Relaxed structures: amorphous SiO2/HfO2 with an oxide layer of 50% Al and 50% Pr

Each slab has the added oxide between SiO2 below and HfO2 above. Learned potentials melted, quenched and relaxed it. DFT then relaxed only its middle, for up to 12 steps.

A slab (Al4Hf24O108Pr4Si24), relaxed in r2SCAN:
164
Lattice="10.5 0 0 0 10.5 0 0 0 29" pbc="T T F"
O 5.556 5.339 5.344
O 2.915 6.08 5.371
O 3.831 10.454 5.384
O 4.749 7.971 5.465
O 6.627 9.704 5.488
O 1.243 9.675 5.619
Si 4.431 6.442 5.85
O 7.293 3.114 5.896
O 9.223 9.119 5.886
Si 5.069 9.499 5.924
O 1.045 4.351 6.005
O 0.517 7.113 6.003
Si 2.395 0.167 6.182
O 1.891 1.73 6.237
O 9.864 2.401 6.308
Si 6.113 4.17 6.343
Si 1.555 5.878 6.261
Si 0.204 8.68 6.395
Si 7.862 9.688 6.564
Si 0.844 2.901 6.741
O 4.822 3.277 6.815
Si 8.362 2.306 6.874
O 8.015 0.734 7.053
O 4.457 6.346 7.464
O 5.171 9.845 7.523
O 6.718 4.893 7.682
O 2.683 10.059 7.669
O 1.917 5.953 7.842
O 7.599 8.615 7.779
O 0.293 8.938 8.002
O 8.348 3.036 8.345
Si 4.509 2.993 8.395
O 0.941 3.118 8.355
Si 3.371 5.82 8.527
Si 4.021 10.445 8.504
O 3.85 1.557 8.594
Si 7.117 3.914 8.925
O 3.652 4.265 8.944
O 5.856 2.952 9.283
Si 7.471 8.647 9.432
Si 0.075 8.566 9.573
O 3.543 6.963 9.667
Si 0.502 2.857 9.864
O 6.704 7.292 9.888
O 9.016 8.671 9.956
O 4.201 9.939 10.022
O 9.983 1.605 10.15
O 0.547 7.091 10.134
O 6.74 9.939 10.11
O 7.433 4.795 10.233
O 0.941 9.767 10.244
O 0.222 4.352 10.362
O 1.732 1.98 10.663
Si 0.632 0.681 10.928
Si 0.791 5.744 11.003
Si 6.701 6.075 10.994
Si 5.444 10.193 11.115
O 2.416 5.433 11.157
O 5.082 5.568 11.183
Si 3.714 6.527 11.227
O 5.192 1.212 11.704
Pr 3.661 3.232 11.717
O 7.373 6.523 12.342
O 5.555 9.286 12.425
O 0.413 0.334 12.454
O 0.197 5.707 12.492
O 3.67 7.482 12.459
O 0.181 2.821 13.025
O 5.136 3.303 13.448
Al 5.132 1.512 13.505
Al 0.816 4.348 13.489
O 2.571 4.25 13.514
Si 10.419 1.356 13.636
O 8.883 1.012 13.901
O 3.421 1.431 13.873
Hf 5.202 7.943 13.95
Pr 8.964 6.585 14.127
O 5.214 6.022 14.185
O 6.343 0.921 14.505
O 10.401 8.153 14.463
Hf 4.233 4.537 14.802
O 0.854 1.022 14.925
Si 7.758 1.496 14.992
O 0.181 4.786 15.035
O 7.927 3.072 15.242
O 6.928 7.883 15.176
Al 2.467 1.657 15.317
O 3.964 8.255 15.453
Pr 1.528 9.018 15.573
O 2.81 5.979 15.887
O 2.554 3.288 16.13
Al 1.52 4.83 16.162
O 8.048 0.729 16.392
O 2.889 0.463 16.507
O 8.425 6.173 16.453
O 5.011 4.344 16.623
Si 7.336 7.346 16.667
Pr 8.952 3.863 17.073
Hf 3.996 7.096 17.266
O 6.076 6.594 17.478
O 0.091 9.224 17.499
O 0.531 4.959 17.581
O 7.789 8.601 17.641
O 10.057 1.73 17.834
O 5.087 8.9 17.848
Hf 8.998 10.426 17.852
O 4.881 1.724 17.971
Hf 3.908 3.559 18.035
O 2.591 8.392 17.974
Hf 3.813 10.406 18.16
O 3.155 5.51 18.487
O 7.34 3.609 18.828
O 2.216 3.117 19.016
O 7.491 0.205 19.206
Hf 1.028 8.871 19.24
O 2.192 0.168 19.321
Hf 6.455 8.7 19.333
Hf 0.79 1.784 19.376
Hf 6.326 1.871 19.381
Hf 1.284 5.12 19.373
Hf 6.446 5.544 19.401
O 0.455 6.988 19.697
O 7.64 6.982 19.701
O 4.999 3.634 19.799
O 5.054 7.058 19.82
O 10.175 10.432 19.806
O 5.059 0.027 19.881
O 10.365 3.607 19.878
O 0.978 1.795 21.474
O 6.228 1.795 21.472
O 0.979 5.295 21.477
O 6.229 5.297 21.474
O 0.982 8.79 21.479
O 6.23 8.793 21.475
O 3.702 1.803 21.668
O 8.951 1.794 21.666
O 3.7 5.306 21.67
O 8.952 5.298 21.67
O 3.702 8.8 21.67
O 8.953 8.795 21.67
Hf 10.067 0.046 21.957
Hf 4.817 0.051 21.956
Hf 10.067 3.546 21.957
Hf 4.816 3.554 21.956
Hf 10.071 7.047 21.962
Hf 4.819 7.052 21.959
Hf 2.231 1.801 23.058
Hf 7.479 1.794 23.057
Hf 2.231 5.302 23.062
Hf 7.482 5.296 23.059
Hf 2.234 8.799 23.063
Hf 7.482 8.795 23.059
O 6.184 0.049 23.431
O 0.936 0.051 23.432
O 6.185 3.55 23.43
O 0.935 3.552 23.432
O 0.94 7.046 23.438
O 6.19 7.047 23.433
O 8.627 0.045 23.481
O 3.377 0.053 23.481
O 8.627 3.543 23.48
O 3.378 3.553 23.482
O 8.631 7.047 23.487
O 3.383 7.054 23.489

A slab (Al4Hf24O108Pr4Si24), relaxed in r2SCAN:
164
Lattice="10.5 0 0 0 10.5 0 0 0 29" pbc="T T F"
O 7.792 6.409 5.377
O 9.318 0.576 5.49
O 6.5 4.325 5.53
O 5.131 6.697 5.485
O 0.735 9.336 5.514
O 4.4 3.028 5.567
O 9.634 3.344 5.661
O 7.236 1.981 5.815
O 1.735 3.892 5.752
O 2.828 7.731 5.774
O 10.344 5.91 5.868
Si 6.416 5.857 5.951
Si 5.953 2.95 6.132
O 9.013 8.357 6.13
Si 8.843 1.992 6.151
Si 9.833 9.723 6.227
Si 0.259 4.372 6.271
Si 9.035 6.769 6.332
Si 2.049 9.017 6.372
Si 3.193 3.701 6.48
O 2.794 10.474 6.479
Si 3.943 6.858 6.587
O 3.531 5.275 6.961
O 3.059 2.506 7.602
O 6.294 5.914 7.581
O 9.304 1.963 7.719
O 5.747 2.725 7.721
Si 2.815 0.906 7.832
O 4.352 7.884 7.824
O 9.842 10.011 7.827
O 0.318 4.396 7.899
O 8.743 6.346 7.905
O 1.593 8.544 7.854
O 1.346 0.961 8.523
Si 10.226 0.905 8.554
O 3.918 0.04 8.717
Si 7.461 5.685 8.683
O 7.516 4.09 9
Si 4.298 8.983 9.009
O 1.807 6.236 9.091
Si 6.272 3.074 9.196
Si 0.672 5.085 9.342
Si 1.777 7.854 9.3
O 5.755 9.047 9.66
O 4.955 3.747 9.901
O 3.147 8.393 9.989
O 9.837 0.765 10.07
O 7.059 6.343 10.134
O 6.773 1.877 10.176
O 1.236 3.906 10.285
O 10.046 5.846 10.289
O 0.557 8.23 10.278
O 7.859 9.517 11.149
Si 6.26 9.246 11.174
Si 0.068 7.054 11.307
Si 10.293 1.222 11.523
Si 4.622 3.942 11.468
Si 6.451 1.518 11.736
O 1.346 1.749 11.731
Si 6.477 6.381 11.669
O 5.535 0.113 11.76
Si 1.529 3.411 11.794
O 9.412 2.512 11.858
O 5.182 5.387 11.89
O 3.134 3.708 12.032
O 5.901 7.882 11.951
O 5.375 2.693 12.222
O 1.168 6.551 12.328
O 9.495 7.787 12.303
Si 8.79 9.25 12.463
O 10.024 10.406 12.503
O 7.51 5.986 12.812
O 7.473 1.401 12.933
O 0.734 3.915 13.094
Al 9.712 3.062 13.467
O 2.308 10.209 13.528
O 7.926 9.222 13.755
Pr 4.001 1.425 13.869
O 3.113 7.41 14.345
O 8.715 4.074 14.461
Al 7.686 5.524 14.466
Pr 0.624 6.725 14.51
Al 3.229 9.153 14.635
O 9.841 1.745 14.655
Hf 0.836 0.331 14.761
Pr 7.571 0.522 15.037
O 4.73 10.024 15.037
O 5.785 2.14 15.133
O 6.12 5.079 15.097
O 2.104 1.928 15.241
Hf 4.465 6.408 15.384
O 9.951 9.518 15.486
O 3.691 4.54 15.662
O 0.789 4.795 15.805
O 8.726 6.1 15.804
O 5.937 7.613 15.818
O 2.055 9.484 15.913
Hf 5.591 3.582 16.394
Hf 9.496 4.028 16.404
Hf 2.206 3.475 16.601
O 3.652 7.427 17.029
O 7.583 3.11 17.092
O 0.703 7.551 17.083
O 3.972 2.557 17.193
O 0.363 2.66 17.169
Hf 5.479 8.938 17.291
O 7.597 8.688 17.419
Hf 9.579 9.03 17.396
Al 2.175 8.789 17.583
O 6.069 0.395 17.692
O 8.994 0.455 17.786
O 5.38 5.208 17.84
O 3.672 9.846 18.045
O 9.548 5.085 18.136
Pr 7.508 6.424 18.11
O 0.83 9.933 18.218
O 2.254 5.054 18.279
Hf 4.13 1.208 18.632
Hf 7.516 1.65 18.57
Hf 0.565 6.28 18.649
Hf 0.346 1.315 18.669
Hf 3.896 6.246 18.681
O 5.528 7.731 18.987
O 2.245 2.021 19.051
O 2.256 7.649 19.144
O 9.456 7.664 19.073
O 5.729 2.432 19.194
O 9.246 2.463 19.247
O 0.502 1.189 20.779
O 3.999 1.19 20.778
O 7.5 1.191 20.78
O 0.502 6.441 20.77
O 4.003 6.442 20.77
O 7.504 6.442 20.772
O 0.502 3.716 20.968
O 3.999 3.716 20.965
O 7.501 3.718 20.968
O 0.502 8.968 20.968
O 4.007 8.969 20.967
O 7.505 8.971 20.965
Hf 2.25 2.599 21.261
Hf 5.75 2.602 21.258
Hf 9.25 2.601 21.259
Hf 2.254 7.853 21.251
Hf 5.755 7.853 21.251
Hf 9.252 7.853 21.254
Hf 0.503 5.189 22.356
Hf 4.001 5.189 22.354
Hf 7.502 5.19 22.356
Hf 0.503 10.436 22.362
Hf 4.005 10.437 22.361
Hf 7.504 10.437 22.362
O 2.25 1.23 22.736
O 5.747 1.234 22.734
O 9.254 1.232 22.734
O 2.251 6.482 22.723
O 5.752 6.485 22.726
O 9.255 6.483 22.728
O 2.252 4.04 22.785
O 5.75 4.044 22.78
O 9.251 4.042 22.783
O 2.255 9.287 22.781
O 5.757 9.29 22.783
O 9.25 9.288 22.786

A slab (Al4Hf24O108Pr4Si24), relaxed in r2SCAN:
164
Lattice="10.5 0 0 0 10.5 0 0 0 29" pbc="T T F"
O 3.676 7.601 5.484
O 3.082 10.198 5.617
O 5.307 5.463 5.699
O 2.122 2.226 5.78
O 2.661 4.949 5.774
O 0.123 4.007 5.975
O 5.762 9.239 5.99
Si 3.829 6.07 6.081
O 0.396 0.261 6.208
O 7.866 4.524 6.232
O 7.292 7.121 6.224
Si 4.127 9.036 6.162
O 8.884 2.026 6.333
Si 1.704 3.715 6.337
O 8.358 9.813 6.287
Si 1.979 0.696 6.356
Si 6.698 5.622 6.579
Si 9.169 3.607 6.657
Si 7.172 8.71 6.656
Si 9.377 0.523 6.786
O 3.804 6.419 7.663
O 4.008 9.13 7.779
O 1.901 3.538 7.939
O 2.336 0.606 7.951
O 6.119 5.39 8.131
O 9.402 3.874 8.243
O 7.287 8.563 8.29
O 9.405 0.626 8.412
O 8.967 6.445 8.526
Si 3.455 10.267 8.775
Si 4.685 5.792 8.854
Si 9.754 5.168 9.147
O 0.86 5.498 9.2
Si 8.414 7.812 9.201
O 4.608 0.813 9.297
Si 2.065 4.29 9.357
O 3.649 4.678 9.44
O 9.441 8.967 9.665
Si 8.805 0.019 9.771
O 7.188 0.247 9.832
O 4.934 6.79 10.078
O 2.956 9.658 10.225
Si 5.833 0.969 10.353
O 7.656 7.331 10.522
O 1.807 3.375 10.644
O 6.125 2.512 10.697
O 9.253 4.961 10.672
O 9.349 0.525 11.191
O 5.112 0.252 11.634
Si 4.896 6.31 11.664
Pr 1.635 7.779 11.695
Si 3.515 10.434 11.654
O 2.493 1.152 11.842
O 5.751 4.92 11.791
Si 5.61 3.323 12.039
Si 2.451 2.787 12.067
O 3.336 6.283 12.068
Si 7.428 7.59 12.095
O 4.031 3.119 12.189
Si 9.502 5.294 12.261
O 0.4 6.084 12.439
O 5.861 7.391 12.415
O 7.835 9.119 12.415
Si 8.943 10.29 12.607
O 3.314 9.25 12.698
O 8.386 6.468 12.821
O 10.298 9.462 13.008
O 9.327 4.01 13.173
O 6.464 2.764 13.273
O 1.686 3.384 13.309
O 8.396 0.906 13.601
O 1.628 8.089 14.134
Si 7.278 1.871 14.384
Al 3.353 8.655 14.377
Pr 2.215 5.336 14.512
Si 0.582 9.344 14.478
O 3.997 7.078 14.557
O 1.363 0.187 14.698
Al 9.797 3.377 14.755
O 6.243 0.903 15.144
O 8.177 2.8 15.345
O 6.824 7.806 15.425
O 0.007 4.884 15.476
Pr 8.792 6.584 15.459
O 3.367 1.91 15.639
O 10.112 8.829 15.62
O 3.859 9.687 15.646
Al 4.643 0.808 15.846
O 3.936 4.805 15.842
O 6.928 5.17 15.772
Al 1.718 1.416 15.942
O 0.278 2.449 15.866
Hf 5.355 6.454 15.876
Pr 7.05 9.257 17.243
O 1.736 0.241 17.41
O 1.846 5.393 17.449
O 4.965 7.899 17.37
O 9.013 0.028 17.512
O 5.076 0.252 17.53
O 5.383 2.912 17.454
Hf 0.304 4.066 17.55
O 8.973 7.743 17.469
O 1.806 8.119 17.495
O 1.994 2.868 17.611
Hf 7.003 4.179 17.6
O 8.91 5.04 17.572
Hf 3.665 4.019 17.747
O 5.388 5.446 17.745
Hf 0.022 9.133 17.806
Hf 3.449 9.257 17.839
O 7.414 2.496 18.744
O 10.42 2.485 18.88
Hf 8.889 1.184 19.113
Hf 1.874 1.439 19.112
Hf 5.497 1.522 19.053
Hf 8.824 6.513 19.105
Hf 1.815 6.642 19.086
O 7.061 7.712 19.134
Hf 5.291 6.79 19.21
O 3.704 2.471 19.309
O 0.058 7.745 19.347
O 3.521 7.829 19.389
O 7.037 0.081 19.526
O 0.161 5.191 19.468
O 3.54 5.229 19.496
O 7.129 5.159 19.515
O 0.162 10.441 19.535
O 3.403 10.441 19.502
O 1.833 1.102 21.193
O 5.333 1.105 21.187
O 8.824 1.104 21.189
O 1.835 6.354 21.197
O 5.337 6.357 21.199
O 8.826 6.355 21.201
O 1.837 3.825 21.386
O 5.334 3.828 21.391
O 8.832 3.828 21.389
O 1.836 9.075 21.389
O 5.339 9.074 21.392
O 8.835 9.075 21.389
Hf 0.085 4.942 21.678
Hf 3.586 4.941 21.68
Hf 7.083 4.945 21.683
Hf 0.085 10.19 21.674
Hf 3.588 10.189 21.673
Hf 7.085 10.191 21.673
Hf 1.835 2.352 22.776
Hf 5.334 2.351 22.776
Hf 8.831 2.354 22.775
Hf 1.836 7.604 22.781
Hf 5.337 7.604 22.785
Hf 8.835 7.605 22.785
O 0.078 1.057 23.145
O 3.587 1.055 23.146
O 7.08 1.058 23.147
O 0.086 3.498 23.198
O 3.582 3.497 23.205
O 7.083 3.5 23.205
O 0.086 6.308 23.152
O 3.586 6.307 23.155
O 7.082 6.308 23.163
O 3.586 8.749 23.203
O 0.086 8.75 23.203
O 7.088 8.753 23.207

A slab (Al4Hf24O108Pr4Si24), relaxed in r2SCAN:
164
Lattice="10.5 0 0 0 10.5 0 0 0 29" pbc="T T F"
O 2.317 4.683 5.245
O 4.77 3.497 5.438
O 10.159 4.002 5.407
O 4.715 6.122 5.516
O 7.372 3.883 5.797
Si 3.841 4.795 5.837
O 1.594 2.268 6.019
Si 1.159 3.825 6.034
O 6.919 7.622 6.049
O 6.469 1.469 6.271
Si 6.066 3.047 6.322
O 2.811 0.039 6.391
Si 8.874 3.632 6.359
O 8.157 9.908 6.392
Si 5.41 7.195 6.526
O 4.389 8.449 6.594
O 8.982 2.022 6.652
O 9.612 7.793 6.806
Si 7.846 0.887 6.948
Si 8.081 8.376 6.933
Si 2.26 1.358 7.168
Si 3.17 9.232 7.285
O 3.602 4.779 7.436
O 1.856 8.238 7.451
O 1.033 4.197 7.62
O 8.996 4.578 7.682
O 5.712 3.369 7.893
Si 0.318 7.854 7.927
O 3.384 2.216 7.98
O 5.585 6.609 8.041
O 1.217 0.791 8.27
Si 4.162 3.597 8.379
O 7.768 0.681 8.534
Si 10.361 4.846 8.534
O 7.567 8.204 8.492
O 0.245 6.421 8.7
O 3.718 9.927 8.661
O 10.392 9.069 8.903
Si 6.659 7.036 9.244
Si 0.663 10.369 9.486
O 7.51 5.648 9.614
Si 7.074 1.345 9.81
O 5.534 0.911 9.871
O 7.459 2.907 9.865
O 4.053 3.87 9.944
Si 4.059 0.255 10.027
O 9.842 4.247 9.961
Si 8.168 4.314 10.23
O 1.747 9.678 10.449
O 10.212 0.755 10.473
O 3.111 1.489 10.464
O 6.162 7.651 10.623
O 7.703 0.553 11.082
Si 3.369 2.969 11.16
O 4.04 9.761 11.38
O 1.956 3.616 11.55
Si 9.208 0.357 11.677
O 8.205 4.353 11.833
Si 2.452 9.557 11.91
O 9.146 9.396 12.301
O 4.381 2.855 12.396
Pr 6.523 9.102 12.408
Pr 0.142 3.648 12.725
O 1.963 8.276 12.701
O 1.946 0.374 12.767
O 9.453 1.434 12.921
Al 8.119 5.642 13.003
O 9.882 5.778 13.223
O 6.954 1.017 13.555
O 7.7 7.297 13.686
Pr 10.42 8.027 13.731
O 6.725 4.989 13.918
Si 8.358 1.323 14.236
Pr 5.666 2.863 14.186
O 5.227 9.276 14.173
Si 1.892 0.657 14.358
O 1.488 2.241 14.578
O 8.353 2.867 14.815
O 3.32 0.401 15.006
Al 6.955 6.332 15.036
O 0.798 10.236 15.111
O 2.86 5.726 15.283
O 8.767 0.274 15.368
Si 4.641 10.037 15.427
O 0.329 4.438 15.746
O 5.445 6.805 15.774
O 0.386 7.356 15.93
O 5.517 0.83 15.996
Si 4.271 5.676 16.042
O 5.007 4.216 16.147
O 8.208 5.664 16.081
Al 1.302 5.88 16.069
Al 1.18 2.934 16.173
Hf 8.879 3.905 16.507
O 4.35 9.037 16.687
Hf 10.167 0.189 16.805
O 10.215 2.213 16.844
O 2.311 3.018 17.423
O 9.229 9.063 17.465
O 7.216 2.728 17.644
O 4.065 5.978 17.645
O 1.416 6.087 17.813
O 1.281 9.587 17.802
O 6.705 9.476 17.903
Hf 5.764 0.855 17.98
Hf 0.313 7.833 17.97
Hf 5.383 7.863 17.978
O 6.553 6.077 18.085
Hf 5.479 4.255 18.264
O 4.675 2.438 18.526
O 9.093 4.326 18.585
O 9.269 0.741 18.85
O 4.313 10.481 18.937
Hf 8.167 9.415 19.239
Hf 2.766 2.737 19.311
Hf 2.747 6.033 19.348
O 9.314 7.503 19.319
O 3.937 7.832 19.321
Hf 2.661 9.616 19.349
Hf 8.32 2.458 19.363
Hf 8.023 5.977 19.395
O 4.073 4.5 19.649
O 1.803 0.934 19.827
O 6.933 0.898 19.77
O 1.471 7.807 19.787
O 6.812 7.832 19.831
O 6.87 4.199 19.865
O 1.575 4.317 19.875
O 2.76 2.572 21.472
O 8.011 2.57 21.475
O 2.756 6.08 21.47
O 8.008 6.069 21.474
O 2.762 9.571 21.467
O 8.014 9.564 21.475
O 0.235 2.573 21.663
O 5.488 2.571 21.669
O 0.232 6.073 21.663
O 5.483 6.071 21.666
O 0.237 9.572 21.662
O 5.488 9.57 21.668
Hf 1.353 0.822 21.953
Hf 6.603 0.82 21.961
Hf 1.349 4.324 21.954
Hf 6.6 4.323 21.96
Hf 1.352 7.822 21.951
Hf 6.601 7.821 21.959
Hf 4.016 2.57 23.056
Hf 9.268 2.57 23.056
Hf 4.013 6.072 23.054
Hf 9.265 6.071 23.056
Hf 4.016 9.569 23.053
Hf 9.27 9.568 23.055
O 2.724 0.823 23.424
O 7.977 0.822 23.43
O 2.72 4.326 23.425
O 7.974 4.323 23.429
O 2.723 7.827 23.425
O 7.974 7.82 23.432
O 5.164 0.82 23.482
O 10.417 0.819 23.476
O 5.161 4.321 23.482
O 10.414 4.321 23.479
O 5.163 7.819 23.481
O 10.416 7.821 23.479

A slab (Al4Hf24O108Pr4Si24), relaxed in r2SCAN:
164
Lattice="10.5 0 0 0 10.5 0 0 0 29" pbc="T T F"
O 1.498 8.148 5.14
O 9.318 9.075 5.242
O 4.139 8.991 5.27
O 6.758 9.815 5.51
O 3.448 6.298 5.56
Si 2.994 7.885 5.743
Si 0.307 8.926 5.931
O 0.81 10.486 6.035
Si 5.265 9.789 6.196
Si 8.231 9.89 6.168
O 5.073 0.924 6.37
O 8.931 0.849 6.56
O 4.364 3.748 6.601
O 0.397 2.699 6.812
Si 3.603 5.219 6.821
Si 0.012 1.104 6.923
Si 4.455 2.186 7.207
O 2.082 4.79 7.252
O 10.45 8.149 7.35
O 2.952 1.601 7.406
O 2.825 8.132 7.351
O 5.263 8.869 7.574
O 8.076 9.159 7.601
Si 1.056 3.74 7.921
O 4.382 6.175 7.929
O 8.307 6.559 8.021
Si 4.171 7.804 8.209
Si 9.045 8.014 8.179
O 0.596 0.721 8.421
O 5.297 2.321 8.607
Si 2.056 1.378 8.739
O 6.665 4.502 8.722
O 10.365 4.466 8.728
O 1.791 2.928 9.139
Si 7.617 5.76 9.297
Si 6.417 3.082 9.485
O 7.793 2.214 9.697
O 0.946 6.582 9.717
O 3.457 7.88 9.671
O 9.196 8.34 9.748
O 2.838 0.522 9.827
Si 10.467 5.336 10.065
O 8.863 5.486 10.341
O 6.685 6.655 10.331
Si 1.928 7.73 10.308
O 1.077 9.11 10.318
O 9.344 0.295 10.708
Si 10.005 9.301 10.793
O 5.892 3.339 11.008
Si 8.463 1.592 11.063
O 0.617 4.611 11.343
Si 3.254 0.378 11.391
O 4.64 1.181 11.434
O 9.416 2.673 11.804
O 2.301 7.278 11.835
O 3.813 9.397 11.76
Si 6.513 6.711 11.952
O 7.204 1.328 12.102
Si 5.748 2.108 12.075
O 4.902 6.897 12.209
O 9.913 8.793 12.287
O 2.095 0.872 12.363
Si 3.661 7.944 12.396
Si 10.369 3.777 12.5
O 6.844 5.288 12.744
O 7.155 7.79 12.975
O 9.478 4.906 13.33
O 5.204 2.503 13.534
O 0.873 3.201 13.589
Al 1.543 1.598 13.848
Si 7.924 4.766 13.879
O 3.642 8.089 13.996
Pr 9.342 7.946 14.201
O 7.647 3.28 14.335
O 0.308 0.725 14.765
O 2.962 1.724 14.878
Pr 5.7 6.902 14.877
Si 4.501 2.151 14.957
O 7.955 5.935 15.036
O 0.876 7.085 15.004
Al 2.501 7.611 15.25
O 5.233 0.821 15.607
Pr 7.969 1.463 15.643
O 3.559 6.243 15.754
O 4.787 3.493 15.868
Pr 0.044 4.981 16.011
O 2.528 9.3 15.995
O 9.343 9.386 16.11
O 5.342 8.601 16.296
Al 4.214 9.985 16.284
Al 3.566 4.641 16.425
Hf 0.717 10.245 16.435
O 9.279 3.007 16.533
O 2.011 3.94 16.551
O 0.896 1.28 17.74
O 10.112 6.628 17.692
O 7.156 1.967 17.933
O 7.276 7.249 18.023
O 4.187 10.015 18.042
O 4.071 4.781 18.096
O 7.403 9.791 18.131
O 7.181 4.508 18.192
O 0.324 9.333 18.242
O 3.772 2.164 18.251
Hf 9.045 8.344 18.318
O 0.189 4.173 18.372
Hf 5.753 8.616 18.382
Hf 1.933 3.019 18.473
Hf 8.811 3.259 18.465
Hf 5.523 3.202 18.562
O 1.985 6.834 19.389
O 9.184 1.651 19.587
Hf 0.22 5.877 19.568
O 5.305 7.018 19.561
Hf 0.455 0.277 19.68
Hf 3.755 0.608 19.722
Hf 7.374 0.588 19.682
Hf 7.237 5.907 19.654
Hf 3.626 5.868 19.757
O 9.031 7.047 19.93
O 1.962 1.702 20.002
O 5.614 1.732 19.954
O 2.15 4.357 20.091
O 8.914 4.521 20.129
O 5.652 9.698 20.134
O 9.056 9.684 20.113
O 5.561 4.468 20.174
O 2.173 9.745 20.177
O 0.321 0.364 21.799
O 3.806 0.356 21.794
O 7.325 0.358 21.799
O 0.322 5.613 21.794
O 3.822 5.609 21.797
O 7.304 5.612 21.799
O 0.316 3.09 21.997
O 3.815 3.08 21.98
O 7.31 3.086 21.986
O 0.321 8.336 21.986
O 3.819 8.332 21.988
O 7.322 8.336 21.996
Hf 2.068 4.203 22.278
Hf 5.561 4.205 22.282
Hf 9.063 4.201 22.279
Hf 5.568 9.447 22.278
Hf 2.069 9.454 22.28
Hf 9.072 9.455 22.285
Hf 0.317 1.617 23.383
Hf 3.813 1.616 23.375
Hf 7.313 1.619 23.377
Hf 0.321 6.869 23.377
Hf 3.818 6.865 23.381
Hf 7.317 6.865 23.383
O 5.563 0.325 23.741
O 2.07 5.576 23.749
O 9.066 5.576 23.745
O 2.064 0.325 23.755
O 9.07 0.327 23.757
O 2.07 2.768 23.806
O 5.56 2.766 23.806
O 9.059 2.766 23.805
O 5.563 5.573 23.76
O 2.068 8.018 23.807
O 5.567 8.015 23.808
O 9.073 8.015 23.809

A slab (Al4Hf24O108Pr4Si24), relaxed in r2SCAN:
164
Lattice="10.5 0 0 0 10.5 0 0 0 29" pbc="T T F"
O 9.98 6.447 5.286
O 8.835 9.25 5.306
O 1.002 4.284 5.632
O 8.344 1.584 5.713
Si 9.176 7.733 5.924
O 3.7 4.014 6.049
O 8.813 4.104 6.027
O 4.013 0.08 6.087
Si 10.143 5.045 6.126
O 7.734 7.048 6.116
O 5.351 8.254 6.08
Si 8.335 0.041 6.235
O 2.123 1.965 6.152
O 6.27 3.27 6.298
Si 7.845 2.907 6.548
Si 2.203 3.553 6.457
O 1.362 9.98 6.511
O 6.756 10.362 6.575
Si 2.582 0.539 6.74
O 5.545 5.747 6.668
Si 5.262 9.753 6.704
Si 6.294 7.138 6.797
Si 5.084 4.227 6.866
O 10.095 8.07 7.221
O 9.394 0.018 7.49
Si 0.196 9.522 7.576
O 10.331 5.324 7.728
O 1.98 3.914 8.046
O 7.871 2.614 8.163
O 2.798 0.661 8.339
O 6.611 7.559 8.345
O 4.989 9.603 8.29
O 4.756 4.007 8.435
Si 0.583 4.335 8.775
O 10.26 2.956 8.948
O 0.914 9.46 9.025
Si 5.866 8.634 9.305
Si 8.813 2.533 9.489
Si 2.008 0.048 9.612
Si 4.38 4.29 9.97
O 7.009 9.499 10.032
O 8.708 1.032 10.09
O 0.589 5.182 10.142
O 3.115 5.284 10.248
O 1.543 1.44 10.342
O 5.05 7.766 10.417
O 3.94 2.845 10.594
O 8.58 3.546 10.719
O 5.565 5.123 10.726
O 2.856 9.783 10.764
Si 7.732 0.089 10.964
Si 1.799 5.107 11.182
Si 2.562 2.307 11.289
Si 5.386 6.568 11.486
O 6.503 0.94 11.652
O 1.8 3.617 11.849
O 8.522 9.905 12.195
O 6.719 7.012 12.293
Si 8.729 3.597 12.353
O 1.704 6.152 12.397
Si 2.995 10.159 12.359
O 2.869 1.289 12.482
O 4.27 6.441 12.656
O 7.166 3.288 12.758
O 9.008 5.108 12.861
Si 6.436 1.887 12.98
O 9.79 2.544 13.02
O 4.291 9.577 13.056
O 1.7 9.72 13.248
Al 7.84 6.267 13.418
Si 2.916 6.182 13.51
O 4.966 2.012 13.568
Pr 9.883 0.311 13.749
Pr 6.411 9.208 13.815
O 7.316 1.071 14.137
O 8.364 7.753 14.231
O 2.981 4.791 14.337
O 2.665 7.308 14.614
O 6.898 5.389 14.689
Al 2.077 8.913 14.804
O 0.375 8.914 15.184
Hf 4.06 1.751 15.345
Pr 0.998 3.744 15.261
O 1.96 1.721 15.411
O 8.308 3.099 15.438
O 5.449 8.046 15.557
Si 7.944 4.633 15.672
O 5.5 0.379 15.78
Al 6.895 1.896 15.757
O 9.249 5.644 15.815
O 5.469 3.046 15.896
Hf 9.267 8.104 15.926
O 8.537 10.021 16.012
O 3.038 9.769 16.117
Pr 4.871 5.458 16.202
Al 4.812 9.378 16.456
O 2.808 4.306 16.897
O 7.322 4.728 17.221
O 0.131 1.851 17.421
O 7.837 7.434 17.387
O 3.606 1.643 17.489
O 7.357 1.753 17.496
Hf 1.873 0.583 17.574
O 0.19 4.525 17.61
O 3.489 6.856 17.606
O 0.16 7.12 17.573
O 0.171 9.837 17.658
Hf 9.01 0.552 17.82
Hf 1.873 5.65 18.046
Hf 9.007 5.723 18.009
O 5.299 9.188 18.183
O 5.214 4.216 18.602
O 2.241 9.486 18.892
Hf 3.714 2.966 19.018
Hf 6.923 3.15 18.959
Hf 7.085 8.258 19.035
Hf 0.143 3.066 19.12
Hf 3.749 8.125 19.104
Hf 0.257 8.459 19.11
O 8.642 9.547 19.101
O 8.783 4.185 19.286
O 1.821 1.677 19.432
O 2.008 4.252 19.441
O 9.069 1.688 19.554
O 5.423 1.892 19.619
O 8.972 7.023 19.606
O 1.86 7.061 19.611
O 5.503 7.088 19.63
O 0.173 2.934 21.206
O 3.672 2.933 21.21
O 7.176 2.937 21.212
O 0.178 8.184 21.219
O 3.687 8.187 21.217
O 7.183 8.188 21.222
O 0.178 0.41 21.401
O 3.678 0.411 21.407
O 7.179 0.414 21.413
O 0.178 5.663 21.405
O 3.678 5.663 21.405
O 7.178 5.664 21.412
Hf 1.927 1.528 21.691
Hf 5.427 1.529 21.698
Hf 8.929 1.529 21.695
Hf 1.929 6.779 21.7
Hf 5.43 6.78 21.704
Hf 8.93 6.782 21.705
Hf 0.176 4.192 22.79
Hf 3.675 4.193 22.791
Hf 7.177 4.194 22.796
Hf 0.18 9.447 22.797
Hf 3.679 9.445 22.799
Hf 7.18 9.446 22.803
O 1.926 0.096 23.223
O 5.426 0.096 23.227
O 8.933 0.097 23.224
O 1.925 2.903 23.16
O 5.425 2.903 23.165
O 8.927 2.905 23.164
O 1.927 5.343 23.221
O 5.424 5.343 23.227
O 8.929 5.344 23.225
O 1.932 8.154 23.169
O 5.43 8.156 23.174
O 8.93 8.155 23.177
